Relaxed point defects in SiSe2 (P21/c)

Each is one defect in a periodic cell, named by the atoms that it adds and removes. Nearby atoms may have rearranged, and its site needn't be the most stable one. Unless it was free, the lattice is the bulk crystal's, which may come from another functional.

Mn in place of one Si atom (MnSe48Si23, charge +3, atomic moments summing to 3.4 μB), relaxed in r2SCAN+rVV10:
72
Lattice="-7.3526 0 6.131 4.2006 0 12.1188 0 16.9841 0" pbc="T T T"
Se -0.336 3.021 1.515
Se -0.235 7.646 1.498
Se -0.235 11.552 1.576
Se -0.331 16.175 1.56
Si -1.159 9.584 2.291
Si 0.124 7.356 3.736
Si -2.961 13.688 3.912
Se -3.937 3.224 4.464
Se -0.785 5.385 4.477
Se -0.809 9.285 4.532
Se -0.796 0.861 4.609
Se -4.024 7.139 4.555
Se -0.804 13.975 4.627
Se -3.89 15.671 4.606
Se -3.886 11.753 4.696
Si -4.918 5.137 5.227
Si 1.378 5.123 5.169
Si -1.752 15.92 5.37
Mn -6.747 1.092 6.874
Si -0.454 1.112 6.853
Si -3.475 11.814 6.949
Se 1.833 5.206 7.412
Se 1.724 1.296 7.517
Se -4.55 5.164 7.489
Se -4.594 1.234 7.582
Se -1.305 3.102 7.588
Se -1.298 7.625 7.628
Se 1.937 9.843 7.628
Se -1.309 11.544 7.637
Se -1.469 16.194 7.622
Se -4.376 9.834 7.692
Se -4.404 13.746 7.739
Se 1.906 13.794 7.711
Si 0.88 3.303 8.242
Si -5.483 3.253 8.29
Si -2.212 9.58 8.39
Si -0.918 7.374 9.872
Si -4.029 13.685 9.998
Si 2.325 13.733 9.964
Se -5.069 3.156 10.536
Se 1.312 3.229 10.485
Se 1.255 7.141 10.544
Se -1.798 5.404 10.641
Se -5.062 7.091 10.554
Se -1.858 9.317 10.633
Se -1.837 0.865 10.673
Se 1.395 11.803 10.738
Se -1.871 13.952 10.719
Se -4.942 15.683 10.68
Se 1.428 15.738 10.665
Se -4.977 11.778 10.81
Si 0.383 5.153 11.288
Si -2.799 15.92 11.427
Si 3.57 15.939 11.396
Si -1.488 1.098 12.919
Si 1.807 11.835 12.986
Si -4.535 11.849 13.059
Se 0.822 5.182 13.541
Se 0.683 1.274 13.605
Se -2.348 3.064 13.71
Se -2.295 7.68 13.701
Se 0.884 9.86 13.702
Se -2.458 16.162 13.679
Se -2.369 11.593 13.761
Se 0.887 13.777 13.772
Si -0.158 3.278 14.337
Si -3.258 9.606 14.476
Si -1.978 7.386 15.946
Se -2.875 5.393 16.638
Se -2.81 0.909 16.747
Se -2.935 9.315 16.721
Se -2.86 13.979 16.824

Mn in place of one Si atom (MnSe48Si23, charge +1, atomic moments summing to 2.1 μB), loosely relaxed in r2SCAN+rVV10:
72
Lattice="-7.3526 0 6.131 4.2006 0 12.1188 0 16.9841 0" pbc="T T T"
Se -0.32 3.032 1.515
Se -0.22 7.651 1.501
Se -0.321 16.166 1.547
Se -0.249 11.57 1.594
Si -1.16 9.583 2.289
Si 0.12 7.368 3.738
Si -2.968 13.688 3.91
Se -3.924 3.241 4.462
Se -0.782 5.377 4.456
Se -0.83 9.285 4.531
Se -0.76 0.85 4.59
Se -4.038 7.151 4.581
Se -0.803 13.965 4.595
Se -3.878 15.672 4.609
Se -3.897 11.762 4.7
Si -4.923 5.146 5.218
Si 1.371 5.136 5.173
Si -1.733 15.916 5.348
Si -0.442 1.104 6.837
Mn -6.735 1.096 6.872
Si -3.481 11.811 6.956
Se 1.821 5.202 7.416
Se 1.725 1.295 7.539
Se -4.547 5.167 7.486
Se -4.582 1.242 7.597
Se -1.312 3.086 7.571
Se -1.279 7.635 7.623
Se 1.929 9.843 7.621
Se -1.319 11.559 7.647
Se -1.452 16.185 7.6
Se -4.376 9.827 7.657
Se 1.907 13.785 7.716
Se -4.415 13.74 7.755
Si 0.865 3.3 8.238
Si -5.47 3.263 8.298
Si -2.219 9.58 8.379
Si -0.935 7.386 9.867
Si -4.023 13.679 10.01
Si 2.326 13.727 9.963
Se -5.064 3.169 10.54
Se 1.294 3.241 10.483
Se -1.811 5.405 10.629
Se -5.075 7.106 10.591
Se 1.234 7.153 10.567
Se -1.887 9.319 10.625
Se -1.819 0.847 10.682
Se 1.391 11.806 10.738
Se -1.866 13.938 10.726
Se -4.927 15.678 10.691
Se 1.44 15.74 10.662
Se -4.967 11.767 10.813
Si 0.361 5.168 11.282
Si -2.783 15.906 11.44
Si 3.582 15.933 11.387
Si -1.475 1.09 12.924
Si 1.802 11.831 12.995
Si -4.532 11.835 13.062
Se 0.815 5.19 13.536
Se 0.695 1.288 13.614
Se -2.341 3.063 13.7
Se -2.301 7.68 13.71
Se 0.891 9.847 13.671
Se -2.445 16.16 13.694
Se -2.376 11.592 13.776
Se 0.851 13.76 13.773
Si -0.155 3.285 14.334
Si -3.269 9.602 14.485
Si -1.989 7.397 15.952
Se -2.876 5.387 16.633
Se -2.79 0.894 16.738
Se -2.95 9.315 16.73
Se -2.853 13.973 16.815

Mn in place of one Si atom (MnSe48Si23, charge -1, atomic moments summing to 3.7 μB), relaxed in r2SCAN+rVV10:
72
Lattice="-7.3526 0 6.131 4.2006 0 12.1188 0 16.9841 0" pbc="T T T"
Se -0.128 3.322 1.307
Se -0.139 15.925 1.424
Se -0.222 7.661 1.573
Se -0.293 11.578 1.563
Si -1.172 9.601 2.311
Si 0.094 7.423 3.824
Si -2.989 13.686 3.911
Se -0.715 0.842 4.547
Se -3.947 3.253 4.483
Se -3.982 7.185 4.523
Se -0.821 5.479 4.592
Se -0.845 9.375 4.558
Se -0.825 13.932 4.592
Se -3.876 15.676 4.612
Se -3.903 11.751 4.712
Si 1.354 5.2 5.244
Si -4.842 5.196 5.293
Si -1.71 15.919 5.314
Mn -6.671 1.105 6.835
Si -0.402 1.1 6.799
Si -3.488 11.797 6.96
Se -4.338 5.236 7.509
Se 1.811 5.237 7.493
Se 1.746 1.303 7.554
Se -1.285 3.065 7.57
Se -1.224 7.674 7.635
Se -4.367 9.796 7.65
Se 1.928 9.799 7.602
Se -1.375 16.162 7.558
Se -1.329 11.562 7.67
Se -4.443 13.708 7.739
Se 1.804 13.696 7.687
Se -4.468 1.34 7.821
Si -5.407 3.33 8.269
Si 0.877 3.3 8.258
Si -2.217 9.582 8.394
Si -0.928 7.396 9.882
Si 2.259 13.642 9.941
Si -4.026 13.673 9.99
Se 1.292 3.265 10.512
Se -5.099 3.295 10.566
Se -1.828 5.415 10.593
Se 1.218 7.171 10.628
Se -1.911 9.314 10.64
Se -1.787 0.849 10.675
Se -5.103 7.187 10.662
Se 1.355 11.692 10.74
Se -1.86 13.918 10.666
Se 1.326 15.55 10.727
Se -4.906 15.657 10.696
Se -4.971 11.747 10.775
Si 0.331 5.168 11.308
Si -2.746 15.899 11.414
Si 3.534 15.874 11.371
Si -1.453 1.076 12.924
Si -4.565 11.802 13.029
Si 1.74 11.803 12.989
Se 0.71 1.298 13.635
Se 0.746 5.217 13.556
Se -2.339 3.052 13.673
Se -2.302 7.652 13.694
Se 0.869 9.81 13.71
Se -2.396 11.562 13.705
Se -2.439 16.136 13.659
Se 0.775 13.71 13.786
Si -0.172 3.282 14.357
Si -3.266 9.578 14.451
Si -1.943 7.399 15.94
Se -2.919 13.912 16.637
Se -3.175 0.86 16.659
Se -2.817 5.448 16.737
Se -2.921 9.327 16.693

Mn in place of one Si atom (MnSe48Si23, charge -3, atomic moments summing to 4 μB), relaxed in r2SCAN+rVV10:
72
Lattice="-7.3526 0 6.131 4.2006 0 12.1188 0 16.9841 0" pbc="T T T"
Se -0.373 2.975 1.33
Se -0.274 11.556 1.516
Se -0.352 16.135 1.467
Se -0.116 7.647 1.552
Si -1.119 9.564 2.297
Si 0.197 7.377 3.81
Si -3.011 13.683 3.934
Se -3.953 7.254 4.38
Se -3.956 3.319 4.465
Se -0.723 5.428 4.537
Se -0.75 9.337 4.544
Se -0.689 0.829 4.603
Se -0.821 13.912 4.577
Se -3.973 11.775 4.741
Se -3.867 15.669 4.661
Si 1.45 5.089 5.261
Si -4.791 5.304 5.306
Si -1.688 15.895 5.35
Si -6.665 1.119 6.844
Si -0.385 1.072 6.858
Si -3.538 11.804 6.992
Se -4.516 1.078 7.422
Se -4.342 5.44 7.447
Se -1.313 3.029 7.592
Se 1.724 5.279 7.554
Se -1.134 7.705 7.596
Se 1.885 9.816 7.634
Se -1.328 11.607 7.621
Se -1.309 16.103 7.596
Se 1.74 1.306 7.657
Se -4.377 9.788 7.676
Se 1.772 13.707 7.73
Se -4.517 13.723 7.763
Mn -5.367 3.304 8.274
Si 0.847 3.322 8.289
Si -2.179 9.6 8.352
Si -0.876 7.432 9.844
Si 2.202 13.643 9.981
Si -4.094 13.683 10.009
Se 1.299 3.273 10.533
Se -1.785 5.444 10.534
Se 1.258 7.198 10.634
Se -1.859 9.344 10.612
Se -1.801 0.835 10.671
Se -5.028 7.129 10.704
Se -1.903 13.904 10.668
Se 1.345 15.631 10.686
Se -4.946 15.679 10.719
Se -4.957 3.223 10.75
Se 1.221 11.739 10.784
Se -5.068 11.777 10.799
Si 0.356 5.195 11.295
Si -2.773 15.893 11.416
Si 3.538 15.878 11.37
Si -1.49 1.1 12.925
Si -4.602 11.806 13.047
Si 1.71 11.776 13.03
Se 0.73 5.249 13.54
Se 0.664 1.315 13.638
Se -2.357 3.093 13.642
Se -2.323 7.657 13.621
Se -2.387 11.579 13.643
Se -2.454 16.141 13.664
Se 0.873 9.773 13.757
Se 0.729 13.695 13.811
Si -0.189 3.32 14.355
Si -3.264 9.594 14.403
Si -1.923 7.421 15.862
Se -2.887 9.35 16.645
Se -2.857 0.763 16.676
Se -2.78 5.484 16.677
Se -2.97 13.862 16.749

Mn in place of one Si atom (MnSe48Si23, charge -2, atomic moments summing to 4.5 μB), relaxed in r2SCAN+rVV10:
72
Lattice="-7.3526 0 6.131 4.2006 0 12.1188 0 16.9841 0" pbc="T T T"
Se -0.392 2.989 1.327
Se -0.273 11.54 1.549
Se -0.369 16.151 1.461
Se -0.141 7.642 1.565
Si -1.131 9.547 2.313
Si 0.169 7.348 3.827
Si -2.945 13.698 3.905
Se -4.001 7.249 4.398
Se -3.995 3.317 4.496
Se -0.789 9.316 4.55
Se -0.687 0.85 4.609
Se -0.757 5.409 4.551
Se -0.785 13.939 4.589
Se -3.837 15.67 4.623
Se -3.872 11.762 4.693
Si 1.414 5.073 5.29
Si -4.837 5.297 5.334
Si -1.676 15.92 5.35
Si -6.675 1.14 6.843
Si -0.398 1.092 6.869
Si -3.478 11.805 6.945
Se -4.53 1.08 7.426
Se -4.386 5.462 7.472
Se -1.345 3.036 7.604
Se 1.689 5.29 7.58
Se -1.168 7.69 7.611
Se -4.338 9.793 7.613
Se 1.907 9.828 7.577
Se -1.316 11.58 7.647
Se -1.323 16.112 7.592
Se 1.716 1.317 7.683
Se -4.425 13.731 7.718
Se 1.858 13.717 7.686
Mn -5.386 3.307 8.287
Si 0.813 3.329 8.313
Si -2.186 9.58 8.36
Si -0.909 7.398 9.863
Si 2.274 13.649 9.946
Si -4.021 13.693 9.972
Se 1.263 3.272 10.555
Se -1.826 5.425 10.557
Se -1.905 9.322 10.607
Se 1.375 15.618 10.635
Se -1.797 0.851 10.677
Se -5.064 7.117 10.728
Se 1.218 7.186 10.653
Se 1.327 11.722 10.744
Se -1.867 13.926 10.684
Se -4.911 15.673 10.668
Se -4.991 3.213 10.767
Se -4.965 11.768 10.757
Si 0.317 5.183 11.329
Si -2.761 15.915 11.416
Si 3.549 15.898 11.366
Si -1.503 1.122 12.937
Si -4.552 11.809 13.007
Si 1.76 11.774 12.995
Se 0.692 5.263 13.571
Se -2.368 7.646 13.635
Se 0.642 1.332 13.665
Se -2.387 3.105 13.651
Se 0.9 9.781 13.713
Se -2.384 11.548 13.668
Se -2.476 16.156 13.661
Se 0.815 13.7 13.773
Si -0.223 3.33 14.385
Si -3.284 9.574 14.415
Si -1.965 7.394 15.882
Se -2.941 9.334 16.647
Se -2.857 0.779 16.67
Se -2.83 5.469 16.699
Se -2.93 13.88 16.763

Mn in place of one Si atom (MnSe48Si23, atomic moments summing to 2.9 μB), relaxed in r2SCAN+rVV10:
72
Lattice="-7.3526 0 6.131 4.2006 0 12.1188 0 16.9841 0" pbc="T T T"
Se -0.185 3.155 1.531
Se -0.206 7.655 1.545
Se -0.362 16.077 1.453
Se -0.282 11.565 1.564
Si -1.169 9.585 2.3
Si 0.119 7.401 3.791
Si -2.972 13.677 3.901
Se -3.937 3.26 4.479
Se -0.778 5.432 4.541
Se -4.015 7.177 4.542
Se -0.841 9.331 4.545
Se -0.746 0.846 4.579
Se -0.809 13.944 4.59
Se -3.875 15.66 4.6
Se -3.894 11.746 4.699
Si 1.383 5.189 5.238
Si -4.883 5.185 5.264
Si -1.724 15.91 5.333
Si -0.434 1.105 6.826
Mn -6.705 1.094 6.89
Si -3.485 11.8 6.951
Se 1.805 5.237 7.487
Se -4.445 5.286 7.508
Se 1.725 1.306 7.555
Se -4.504 1.406 7.637
Se -1.301 3.089 7.573
Se -1.243 7.657 7.63
Se -4.368 9.807 7.648
Se 1.927 9.809 7.598
Se -1.43 16.174 7.583
Se -1.325 11.562 7.656
Se -4.431 13.724 7.735
Se 1.856 13.715 7.678
Si 0.865 3.306 8.261
Si -5.39 3.373 8.327
Si -2.215 9.581 8.386
Si -0.922 7.396 9.876
Si 2.272 13.649 9.929
Si -4.021 13.675 9.987
Se 1.296 3.25 10.508
Se -5.007 3.281 10.584
Se -1.81 5.416 10.613
Se 1.233 7.169 10.605
Se -1.895 9.319 10.632
Se 1.366 15.627 10.634
Se -1.801 0.852 10.674
Se -5.079 7.17 10.651
Se 1.34 11.726 10.73
Se -1.863 13.925 10.692
Se -4.912 15.67 10.671
Se -4.957 11.748 10.772
Si 0.355 5.172 11.298
Si 3.528 15.849 11.347
Si -2.763 15.903 11.417
Si -1.472 1.09 12.923
Si -4.543 11.799 13.024
Si 1.758 11.8 12.981
Se 0.78 5.207 13.549
Se 0.691 1.304 13.634
Se -2.351 3.063 13.691
Se -2.308 7.652 13.703
Se 0.877 9.809 13.688
Se -2.382 11.558 13.726
Se -2.449 16.15 13.665
Se 0.804 13.716 13.772
Si -0.175 3.295 14.352
Si -3.272 9.579 14.462
Si -1.974 7.394 15.947
Se -2.887 0.779 16.72
Se -2.85 5.413 16.692
Se -2.944 9.319 16.707
Se -2.911 13.886 16.727

Mn in place of one Si atom (MnSe48Si23, charge +2, atomic moments summing to 1.5 μB), loosely relaxed in r2SCAN+rVV10:
72
Lattice="-7.3526 0 6.131 4.2006 0 12.1188 0 16.9841 0" pbc="T T T"
Se -0.309 3.059 1.533
Se -0.223 7.651 1.496
Se -0.332 16.141 1.538
Se -0.245 11.562 1.576
Si -1.159 9.585 2.286
Si 0.124 7.363 3.734
Si -2.965 13.686 3.92
Se -3.936 3.228 4.473
Se -0.776 5.382 4.468
Se -0.821 9.285 4.527
Se -0.782 0.859 4.598
Se -4.024 7.142 4.557
Se -0.806 13.967 4.614
Se -3.89 15.661 4.62
Se -3.904 11.758 4.706
Si -4.924 5.142 5.219
Si 1.386 5.137 5.179
Si -1.744 15.921 5.359
Si -0.449 1.113 6.843
Mn -6.747 1.098 6.876
Si -3.475 11.816 6.957
Se 1.828 5.206 7.421
Se 1.719 1.305 7.537
Se -4.539 5.178 7.478
Se -4.573 1.266 7.596
Se -1.307 3.108 7.566
Se -1.284 7.631 7.627
Se 1.936 9.835 7.644
Se -1.306 11.546 7.637
Se -1.465 16.194 7.609
Se -4.372 9.831 7.683
Se -4.414 13.748 7.736
Se 1.892 13.769 7.707
Si 0.868 3.306 8.247
Si -5.46 3.274 8.307
Si -2.21 9.581 8.388
Si -0.924 7.377 9.872
Si -4.025 13.683 9.996
Si 2.309 13.714 9.957
Se -5.05 3.176 10.55
Se 1.305 3.227 10.494
Se 1.246 7.139 10.549
Se -1.809 5.407 10.632
Se -5.068 7.114 10.578
Se -1.865 9.318 10.633
Se -1.821 0.852 10.673
Se 1.363 11.795 10.736
Se -1.872 13.94 10.722
Se -4.933 15.673 10.69
Se 1.415 15.719 10.654
Se -4.96 11.769 10.813
Si 0.371 5.152 11.286
Si -2.786 15.913 11.437
Si 3.56 15.921 11.382
Si -1.473 1.103 12.916
Si 1.8 11.834 12.983
Si -4.53 11.828 13.06
Se 0.828 5.185 13.534
Se 0.694 1.294 13.619
Se -2.342 3.074 13.69
Se -2.299 7.674 13.703
Se 0.885 9.856 13.692
Se -2.444 16.173 13.69
Se -2.365 11.582 13.758
Se 0.865 13.764 13.778
Si -0.161 3.29 14.34
Si -3.255 9.6 14.485
Si -1.976 7.391 15.948
Se -2.883 5.401 16.637
Se -2.832 0.884 16.729
Se -2.93 9.317 16.729
Se -2.874 13.962 16.799

As in place of one Se atom (AsSe47Si24, charge +1), loosely relaxed in r2SCAN+rVV10:
72
Lattice="-7.3526 0 6.131 4.2006 0 12.1188 0 16.9841 0" pbc="T T T"
Se -0.182 3.214 1.341
Se 0.065 16.394 1.352
Se -0.214 7.638 1.559
Se -0.284 11.541 1.673
Si -1.171 9.55 2.369
Si 0.174 7.339 3.789
Si -3.015 13.629 3.969
Se -4.005 7.292 4.449
Se -0.674 5.316 4.471
Se -0.877 0.869 4.608
Se -0.797 9.232 4.607
Se -0.861 13.983 4.648
Se -3.977 15.602 4.649
Se -3.867 3.409 4.671
Se -3.9 11.679 4.752
Si 1.496 5.046 5.123
Si -4.919 5.429 5.332
Si -1.834 15.917 5.374
Si -6.685 1.358 6.444
As -4.332 1.812 6.61
Si -0.528 1.112 6.854
Si -3.486 11.736 7.004
Se 1.928 5.092 7.381
Se 1.66 1.237 7.505
Se -4.489 5.551 7.545
Se 1.864 9.833 7.632
Se -1.571 16.218 7.627
Se -1.298 3.117 7.659
Se -1.196 7.599 7.716
Se -4.345 9.739 7.724
Se -1.323 11.521 7.701
Se -4.456 13.658 7.757
Se 1.791 13.747 7.775
Si -5.335 3.505 8.073
Si 0.899 3.253 8.263
Si -2.184 9.535 8.443
Si -0.912 7.356 9.967
Si -4.06 13.655 10.007
Si 2.268 13.65 10.017
Se -4.905 3.153 10.31
Se 1.318 3.209 10.53
Se -1.726 0.789 10.741
Se -1.819 5.374 10.707
Se -5.019 7.095 10.657
Se 1.246 7.082 10.7
Se -1.856 9.3 10.694
Se -1.887 13.866 10.689
Se -4.904 15.688 10.671
Se 1.375 11.708 10.806
Se -5.055 11.777 10.827
Se 1.39 15.613 10.809
Si 3.593 15.921 11.326
Si 0.342 5.095 11.363
Si -2.756 15.843 11.427
Si -1.459 0.967 12.99
Si -4.621 11.838 13.072
Si 1.765 11.775 13.063
Se -2.335 2.987 13.7
Se 0.76 5.104 13.657
Se -2.377 7.695 13.667
Se 0.878 9.776 13.748
Se -2.444 11.599 13.73
Se -2.465 16.042 13.688
Se 0.691 1.179 13.802
Se 0.791 13.685 13.84
Si -0.201 3.171 14.383
Si -3.329 9.626 14.46
Si -1.998 7.471 15.886
Se -3.108 0.893 16.442
Se -2.836 5.473 16.668
Se -2.975 9.351 16.704
Se -2.897 13.923 16.773

As in place of one Se atom (AsSe47Si24, atomic moments summing to 0.5 μB), relaxed in r2SCAN+rVV10:
72
Lattice="-7.3526 0 6.131 4.2006 0 12.1188 0 16.9841 0" pbc="T T T"
Se -0.233 3.081 1.478
Se -0.206 7.654 1.54
Se -0.249 16.183 1.481
Se -0.291 11.557 1.586
Si -1.174 9.573 2.314
Si 0.137 7.382 3.783
Si -2.996 13.658 3.933
Se -3.943 3.294 4.51
Se -0.748 5.396 4.505
Se -4.03 7.205 4.529
Se -0.782 0.834 4.597
Se -0.83 9.303 4.556
Se -0.833 13.916 4.618
Se -3.887 15.648 4.637
Se -3.925 11.73 4.724
Si 1.419 5.142 5.184
Si -4.904 5.23 5.278
Si -1.729 15.886 5.362
Si -6.677 1.139 6.791
Si -0.423 1.087 6.838
Si -3.502 11.786 6.973
As -4.402 1.405 7.328
Se 1.829 5.2 7.438
Se 1.74 1.304 7.542
Se -4.518 5.334 7.52
Se -1.291 3.073 7.584
Se -1.24 7.648 7.63
Se 1.905 9.824 7.604
Se -1.361 16.134 7.604
Se -4.37 9.792 7.685
Se -1.335 11.558 7.657
Se -4.449 13.714 7.744
Se 1.843 13.738 7.713
Si -5.395 3.34 8.245
Si 0.879 3.297 8.262
Si -2.207 9.573 8.394
Si -0.914 7.385 9.875
Si -4.035 13.692 9.993
Si 2.265 13.668 9.965
Se -4.972 3.234 10.506
Se 1.298 3.239 10.515
Se -1.811 5.41 10.609
Se 1.241 7.145 10.602
Se -5.061 7.154 10.645
Se -1.869 9.316 10.638
Se -1.761 0.846 10.681
Se -1.874 13.917 10.693
Se 1.373 15.643 10.693
Se -4.897 15.711 10.662
Se 1.335 11.742 10.762
Se -4.991 11.784 10.798
Si 0.35 5.158 11.306
Si -2.745 15.906 11.42
Si 3.544 15.899 11.375
Si -1.449 1.083 12.932
Si -4.565 11.82 13.047
Si 1.746 11.796 13.014
Se 0.765 5.22 13.561
Se 0.707 1.301 13.67
Se -2.336 3.061 13.675
Se -2.334 7.663 13.688
Se 0.868 9.8 13.712
Se -2.4 11.568 13.728
Se -2.429 16.141 13.668
Se 0.797 13.718 13.8
Si -0.173 3.296 14.359
Si -3.292 9.589 14.457
Si -1.991 7.406 15.928
Se -2.926 0.847 16.681
Se -2.859 5.42 16.668
Se -2.964 9.322 16.701
Se -2.923 13.916 16.772

As in place of one Se atom (AsSe95Si48, charge -1), relaxed in r2SCAN+rVV10:
144
Lattice="-13.6546 0 6.1788 10.5026 0 12.071 0 16.9841 0" pbc="T T T"
Se -0.241 3.073 1.453
Se -0.336 16.16 1.497
Se -0.203 7.652 1.581
Se -3.321 9.803 1.612
Se -0.282 11.556 1.58
Se -3.388 13.713 1.687
Si -4.382 3.313 2.206
Si 1.916 3.256 2.332
Si -1.156 9.569 2.337
Si -6.183 7.396 3.833
Si 0.142 7.375 3.844
Si -2.961 13.679 3.938
Si 3.333 13.677 3.875
Se -3.969 3.253 4.458
Se -0.768 5.424 4.544
Se -4.024 7.167 4.545
Se -7.045 0.831 4.625
Se -0.654 0.821 4.615
As 2.378 3.088 4.553
Se -7.073 5.42 4.564
Se 2.269 7.152 4.567
Se -7.144 9.323 4.6
Se -0.836 9.329 4.575
Se -0.803 13.909 4.629
Se -3.834 15.673 4.634
Se 2.459 15.668 4.573
Se -3.92 11.763 4.73
Se 2.384 11.754 4.663
Se -7.117 13.913 4.655
Se -10.163 15.665 4.677
Se -10.228 11.753 4.762
Si 1.435 5.045 5.2
Si -4.907 5.176 5.25
Si -11.235 5.158 5.371
Si -8.003 15.891 5.394
Si -1.671 15.905 5.366
Si -13.021 1.119 6.904
Si -6.714 1.097 6.872
Si -0.379 1.091 6.872
Si 2.8 11.805 6.913
Si -9.811 11.807 7.015
Si -3.501 11.807 6.977
Se 5.003 3.082 7.48
Se -4.496 5.236 7.502
Se 1.749 5.258 7.502
Se 4.94 16.158 7.535
Se -10.877 1.293 7.609
Se -4.559 1.325 7.594
Se -7.61 3.069 7.606
Se -1.302 3.053 7.592
Se -10.824 5.185 7.594
Se 5.026 7.657 7.568
Se 1.914 9.818 7.616
Se 4.963 11.562 7.606
Se -7.662 16.148 7.636
Se -1.359 16.141 7.616
Se 1.741 1.308 7.682
Se -7.587 7.662 7.667
Se -1.254 7.67 7.651
Se -10.701 9.821 7.719
Se -4.382 9.812 7.67
Se -7.647 11.56 7.701
Se -1.342 11.571 7.676
Se 1.853 13.724 7.709
Se -10.743 13.733 7.803
Se -4.447 13.727 7.772
Si -5.446 3.316 8.291
Si 0.857 3.34 8.294
Si 4.07 9.583 8.337
Si -8.544 9.584 8.438
Si -2.228 9.589 8.408
Si 5.362 7.393 9.812
Si -7.255 7.392 9.912
Si -0.943 7.408 9.901
Si 8.561 13.653 9.929
Si -4.025 13.669 10.022
Si 2.274 13.665 9.96
Se 7.58 3.258 10.445
Se -5.027 3.265 10.542
Se 4.472 5.416 10.547
Se 7.517 7.17 10.536
Se 4.499 0.831 10.611
Se 1.252 3.272 10.558
Se -8.144 5.413 10.642
Se -1.838 5.436 10.632
Se -5.096 7.176 10.634
Se 1.205 7.186 10.646
Se 4.404 9.32 10.58
Se 4.439 13.911 10.641
Se 7.666 15.639 10.617
Se -8.051 0.813 10.698
Se -1.787 0.826 10.684
Se -8.206 9.323 10.681
Se -1.917 9.334 10.655
Se 7.626 11.727 10.721
Se -8.156 13.906 10.741
Se -1.864 13.906 10.717
Se -4.906 15.659 10.726
Se 1.389 15.651 10.67
Se -4.968 11.744 10.809
Se 1.332 11.742 10.752
Si 6.636 5.178 11.239
Si -5.982 5.184 11.33
Si 0.322 5.19 11.342
Si 9.829 15.891 11.339
Si 3.549 15.888 11.382
Si -9.037 15.891 11.47
Si -2.748 15.888 11.451
Si -7.756 1.099 12.942
Si -1.464 1.097 12.931
Si 4.843 1.097 12.856
Si 1.749 11.806 13.004
Si 8.059 11.789 12.973
Si -4.554 11.794 13.063
Se 7.058 5.237 13.487
Se 7.001 1.324 13.568
Se 3.953 3.074 13.588
Se -5.551 5.236 13.582
Se 0.735 5.248 13.596
Se 3.886 16.151 13.625
Se -5.604 1.324 13.679
Se 0.687 1.326 13.665
Se -2.359 3.072 13.657
Se -2.314 7.655 13.724
Se 3.981 7.663 13.658
Se 0.864 9.819 13.712
Se 3.913 11.564 13.691
Se -2.424 16.15 13.694
Se -5.434 9.801 13.759
Se -2.395 11.557 13.763
Se 0.804 13.729 13.791
Se -5.508 13.708 13.854
Si -6.498 3.314 14.374
Si -0.201 3.317 14.377
Si 3.023 9.586 14.428
Si -3.278 9.572 14.496
Si -1.99 7.373 15.974
Si 1.219 13.674 16.045
Se 0.205 3.234 16.619
Se -2.876 0.813 16.723
Se -2.891 5.405 16.702
Se 0.154 7.153 16.714
Se -2.958 9.303 16.737
Se -2.935 13.903 16.789

P in place of one Se atom (PSe47Si24, charge +1), relaxed in r2SCAN+rVV10:
72
Lattice="-7.3526 0 6.131 4.2006 0 12.1188 0 16.9841 0" pbc="T T T"
Se -0.444 3.114 1.193
Se -0.093 7.627 1.434
Se -0.236 11.498 1.613
Se -0.329 16.158 1.55
Si -1.142 9.511 2.263
Si 0.314 7.39 3.637
Si -2.912 13.629 3.932
P 1.018 3.645 4.305
Se -0.808 0.846 4.522
Se -3.943 3.272 4.541
Se -0.594 5.36 4.509
Se -4.032 7.18 4.532
Se -0.812 9.144 4.516
Se -3.855 15.598 4.613
Se -3.83 11.686 4.703
Se -0.768 13.925 4.669
Si -4.927 5.204 5.241
Si -1.718 15.893 5.349
Si 1.681 5.405 5.437
Si -0.423 1.183 6.744
Si -6.742 1.104 6.926
Si -3.439 11.773 6.955
Se 1.783 1.43 7.363
Se -1.255 3.18 7.54
Se -4.591 5.338 7.516
Se 1.973 5.323 7.64
Se 1.923 9.826 7.601
Se -1.272 11.512 7.638
Se -1.396 16.281 7.583
Se -1.243 7.588 7.656
Se -4.327 9.779 7.659
Se -4.388 13.697 7.727
Se 1.897 13.741 7.717
Se -4.724 1.522 7.951
Si 0.909 3.338 8.244
Si -5.759 3.532 8.232
Si -2.175 9.552 8.383
Si -0.934 7.349 9.907
Si -3.987 13.66 9.982
Si 2.33 13.668 9.967
Se 1.301 3.202 10.494
Se -1.827 5.357 10.631
Se -4.902 7.297 10.604
Se -1.844 9.308 10.634
Se 1.48 15.686 10.646
Se -1.796 0.857 10.704
Se 1.209 7.115 10.66
Se 1.38 11.742 10.749
Se -1.827 13.925 10.677
Se -4.891 15.648 10.67
Se -4.94 11.75 10.789
Si 0.338 5.109 11.33
Si -2.746 15.886 11.423
Si 3.626 15.856 11.412
Si -1.469 1.057 12.953
Si -4.533 11.819 13.038
Si 1.809 11.76 12.997
Se 0.725 5.195 13.58
Se 0.69 1.28 13.682
Se -2.348 3.029 13.729
Se -2.297 7.679 13.67
Se 0.915 9.745 13.662
Se -2.366 11.567 13.724
Se -2.444 16.113 13.678
Se 0.879 13.677 13.797
Si -0.182 3.263 14.399
Si -3.274 9.6 14.444
Si -1.987 7.408 15.91
Se -2.871 5.417 16.625
Se -2.956 9.318 16.689
Se -2.662 0.757 16.797
Se -2.866 13.861 16.833
